Relaxed structures from a DFT study of the etch step HCl(g) → Cl (on 1 Ga) + H (on 1 O) (HCl splitting its H-Cl bond, starting over Zn and O) on amorphous InGaZnO4 with 6.9 OH per nm²

They can include metastable forms and reference structures, such as a clean host or a free molecule. Learned potentials proposed many of the starting structures, and made any amorphous part.

A slab (ClGa12H15In12O55Zn12), relaxed in r2SCAN+rVV10 with the first 49 atoms held:
107
Lattice="10.829 0 0 0.3179 10.7511 0 0 0 27.5" pbc="T T F"
H 6.159 1.301 6.038
H 9.985 6.903 6
O 6.706 1.677 6.732
H 1.831 8.44 6.737
O 10.09 6.826 6.95
O 8.868 9.608 7.05
H 6.772 5.285 7.134
O 2.513 8.651 7.381
H 3.297 10.146 7.561
Zn 3.717 7.121 7.902
Zn 6.086 3.032 8.03
O 6.423 4.947 7.963
O 2.601 5.678 8.016
In 7.698 0.346 8.124
Zn 0.766 6.134 8.088
Ga 9.493 8.29 8.071
O 3.888 10.652 8.162
O 5.386 7.717 8.442
O 4.489 2.702 9.114
O 0.259 7.92 9.051
O 1.716 3.176 9.243
Zn 1.709 9.127 9.236
Ga 4.83 9.322 9.173
O 7.258 2.042 9.269
In 2.622 1.39 9.402
H 9.552 5.044 9.396
O 10.501 5.272 9.447
O 6.345 10.305 9.376
O 8.415 7.617 9.45
In 3.377 4.463 9.578
In 6.727 6.307 9.645
O 9.246 10.389 9.787
O 0.994 0.127 9.881
O 3.435 8.629 10.243
In 5.629 1.426 10.6
O 8.09 4.944 10.619
O 4.987 5.459 10.582
Ga 10.218 0.599 10.681
O 9.913 2.411 10.734
Zn 8.079 2.971 10.749
In 10.23 7.105 10.838
In 7.68 9.351 10.783
In 0.573 3.853 10.89
O 3.678 0.929 11.12
O 2.184 5.177 11.183
Zn 4.381 7.154 11.381
O 6.287 7.765 11.385
O 6.467 2.804 11.964
Zn 2.419 8.977 11.968
O 0.576 8.514 11.818
O 6.595 0.089 11.982
O 1.496 2.345 12.225
O 10.414 5.547 12.218
Zn 5.706 4.604 12.275
Ga 8.695 4.974 12.45
O 8.777 8.316 12.419
O 9.974 0.317 12.516
Ga 2.891 1.228 12.85
O 3.269 7.337 12.889
Ga 7.139 7.565 13.106
Ga 10.297 9.31 13.063
O 8.911 3.301 13.206
O 7.192 5.73 13.21
In 2.296 5.439 13.283
O 3.025 10.158 13.29
In 6.497 1.311 13.571
In 10.7 2.084 13.555
O 4.272 4.655 13.627
O 4.402 1.713 13.895
Zn 4.074 8.599 14.139
O 5.963 8.558 14.108
O 0.94 4.094 14.532
O 1.585 1.313 14.667
Ga 4.76 3.316 14.742
O 10.981 9.353 14.731
O 6.584 2.964 14.988
Ga 8.394 3.35 15.024
O 1.593 6.465 15.037
Zn 1.873 10.189 14.987
O 7.158 0.007 15.114
O 9.481 1.898 15.358
H 1.933 7.306 15.392
O 8.228 7.89 15.357
O 9.141 4.937 15.51
H 7.932 0.345 15.592
Ga 6.855 9.077 15.641
Ga 0.213 5.434 15.799
O 3.028 8.822 15.779
In 1.666 2.772 16.087
Zn 10.054 8.621 16.187
O 3.73 3.338 16.317
Ga 8.458 6.385 16.431
H 3.627 8.997 16.52
H 3.824 4.138 16.846
O 10.229 6.825 16.846
O 5.822 9.017 17.108
Zn 9.806 1.256 17.16
O 9.474 10.166 17.248
O 0.885 4.366 17.25
O 0.96 1.283 17.43
O 7.01 6.21 17.481
H 5.961 8.154 17.525
H 0.168 4.106 17.855
H 7.105 5.482 18.103
H 9.038 9.964 18.081
H 1.165 1.415 18.361
Cl 8.946 2.907 18.416

A slab (ClGa12H15In12O55Zn12), relaxed in r2SCAN+rVV10 with the first 49 atoms held:
107
Lattice="10.829 0 0 0.3179 10.7511 0 0 0 27.5" pbc="T T F"
H 6.159 1.301 6.038
H 9.985 6.903 6
O 6.706 1.677 6.732
H 1.831 8.44 6.737
O 10.09 6.826 6.95
O 8.868 9.608 7.05
H 6.772 5.285 7.134
O 2.513 8.651 7.381
H 3.297 10.146 7.561
Zn 3.717 7.121 7.902
Zn 6.086 3.032 8.03
O 6.423 4.947 7.963
O 2.601 5.678 8.016
In 7.698 0.346 8.124
Zn 0.766 6.134 8.088
Ga 9.493 8.29 8.071
O 3.888 10.652 8.162
O 5.386 7.717 8.442
O 4.489 2.702 9.114
O 0.259 7.92 9.051
O 1.716 3.176 9.243
Zn 1.709 9.127 9.236
Ga 4.83 9.322 9.173
O 7.258 2.042 9.269
In 2.622 1.39 9.402
H 9.552 5.044 9.396
O 10.501 5.272 9.447
O 6.345 10.305 9.376
O 8.415 7.617 9.45
In 3.377 4.463 9.578
In 6.727 6.307 9.645
O 9.246 10.389 9.787
O 0.994 0.127 9.881
O 3.435 8.629 10.243
In 5.629 1.426 10.6
O 8.09 4.944 10.619
O 4.987 5.459 10.582
Ga 10.218 0.599 10.681
O 9.913 2.411 10.734
Zn 8.079 2.971 10.749
In 10.23 7.105 10.838
In 7.68 9.351 10.783
In 0.573 3.853 10.89
O 3.678 0.929 11.12
O 2.184 5.177 11.183
Zn 4.381 7.154 11.381
O 6.287 7.765 11.385
O 6.467 2.804 11.964
Zn 2.419 8.977 11.968
O 0.568 8.514 11.837
O 6.568 0.078 11.971
O 1.504 2.341 12.225
O 10.413 5.54 12.211
Zn 5.705 4.602 12.272
O 8.764 8.309 12.448
O 9.98 0.318 12.519
Ga 8.7 4.965 12.457
Ga 2.905 1.227 12.857
O 3.297 7.347 12.9
Ga 7.113 7.55 13.082
Ga 10.283 9.313 13.084
O 8.918 3.29 13.22
O 7.193 5.722 13.209
In 2.314 5.442 13.283
O 3.043 10.154 13.288
In 6.533 1.322 13.553
In 10.717 2.082 13.564
O 4.286 4.648 13.633
O 4.428 1.711 13.894
Zn 4.116 8.623 14.145
O 6.018 8.531 14.166
O 0.975 4.086 14.531
O 1.596 1.299 14.671
Ga 4.793 3.313 14.746
O 10.946 9.366 14.761
O 7.78 10.722 14.895
O 6.613 2.944 15.003
Ga 8.419 3.365 15.048
O 1.551 6.501 14.981
Zn 1.865 10.165 14.971
H 8.234 0.406 15.308
O 9.495 1.891 15.38
H 1.94 7.304 15.375
O 9.172 4.964 15.489
Ga 6.934 9.203 15.628
O 8.212 7.922 15.667
Ga 0.233 5.432 15.797
O 3.028 8.806 15.767
In 1.714 2.771 16.081
O 3.777 3.323 16.326
Zn 10.084 8.595 16.255
H 3.629 9.062 16.483
Ga 8.492 6.332 16.58
O 5.667 9.606 16.842
H 3.896 4.107 16.877
O 10.283 6.789 16.903
Zn 9.864 1.248 17.178
O 0.943 4.37 17.238
O 9.608 10.15 17.366
H 5.908 10.331 17.423
O 1.02 1.313 17.455
O 7.134 5.794 17.604
H 0.248 4.131 17.872
H 7.378 4.98 18.061
H 9.382 9.929 18.274
H 1.204 1.493 18.383
Cl 8.995 2.892 18.449

A slab (ClGa12H15In12O55Zn12), relaxed in r2SCAN+rVV10 with the first 49 atoms held:
107
Lattice="10.829 0 0 0.3179 10.7511 0 0 0 27.5" pbc="T T F"
H 6.159 1.301 6.038
H 9.985 6.903 6
O 6.706 1.677 6.732
H 1.831 8.44 6.737
O 10.09 6.826 6.95
O 8.868 9.608 7.05
H 6.772 5.285 7.134
O 2.513 8.651 7.381
H 3.297 10.146 7.561
Zn 3.717 7.121 7.902
Zn 6.086 3.032 8.03
O 6.423 4.947 7.963
O 2.601 5.678 8.016
In 7.698 0.346 8.124
Zn 0.766 6.134 8.088
Ga 9.493 8.29 8.071
O 3.888 10.652 8.162
O 5.386 7.717 8.442
O 4.489 2.702 9.114
O 0.259 7.92 9.051
O 1.716 3.176 9.243
Zn 1.709 9.127 9.236
Ga 4.83 9.322 9.173
O 7.258 2.042 9.269
In 2.622 1.39 9.402
H 9.552 5.044 9.396
O 10.501 5.272 9.447
O 6.345 10.305 9.376
O 8.415 7.617 9.45
In 3.377 4.463 9.578
In 6.727 6.307 9.645
O 9.246 10.389 9.787
O 0.994 0.127 9.881
O 3.435 8.629 10.243
In 5.629 1.426 10.6
O 8.09 4.944 10.619
O 4.987 5.459 10.582
Ga 10.218 0.599 10.681
O 9.913 2.411 10.734
Zn 8.079 2.971 10.749
In 10.23 7.105 10.838
In 7.68 9.351 10.783
In 0.573 3.853 10.89
O 3.678 0.929 11.12
O 2.184 5.177 11.183
Zn 4.381 7.154 11.381
O 6.287 7.765 11.385
O 6.467 2.804 11.964
Zn 2.419 8.977 11.968
O 0.561 8.527 11.828
O 6.596 0.078 12
O 1.511 2.34 12.233
O 10.402 5.537 12.204
Zn 5.693 4.595 12.287
O 9.977 0.329 12.521
Ga 8.689 4.961 12.461
O 8.752 8.322 12.468
Ga 2.913 1.235 12.862
O 3.3 7.35 12.893
Ga 7.099 7.556 13.08
Ga 10.285 9.319 13.084
O 8.906 3.287 13.222
O 7.184 5.733 13.206
In 2.3 5.451 13.276
O 3.031 10.162 13.286
In 6.533 1.331 13.57
In 10.731 2.095 13.566
O 4.27 4.658 13.644
O 4.432 1.719 13.875
Zn 4.093 8.619 14.143
O 6.002 8.522 14.182
O 0.986 4.137 14.515
O 1.624 1.309 14.718
Ga 4.763 3.311 14.758
O 1.334 6.669 14.764
O 10.901 9.426 14.77
Zn 1.842 10.169 14.944
O 6.61 2.988 14.956
Ga 8.425 3.402 15.062
H 1.825 7.36 15.245
O 7.136 0.123 15.252
O 9.716 2.134 15.446
O 9.139 5.044 15.45
Ga 0.2 5.509 15.716
O 2.974 8.782 15.744
Ga 6.784 9.166 15.723
O 8.184 8.029 15.805
H 7.203 0.729 16.012
In 1.603 2.811 16.108
O 3.726 3.272 16.314
Zn 10.1 8.622 16.284
H 3.593 8.986 16.465
Ga 8.475 6.376 16.6
H 3.854 4.027 16.902
O 10.268 6.804 16.918
O 5.472 9.352 16.953
Zn 9.729 1.229 17.146
O 1.123 4.598 17.131
O 10.054 10.093 17.546
O 7.126 5.789 17.61
O 0.757 1.734 17.711
H 5.712 9.906 17.7
Cl 7.852 2.234 17.921
H 7.28 4.882 17.903
H 1.227 0.958 18.03
H 0.693 4.618 17.991
H 9.719 9.887 18.421
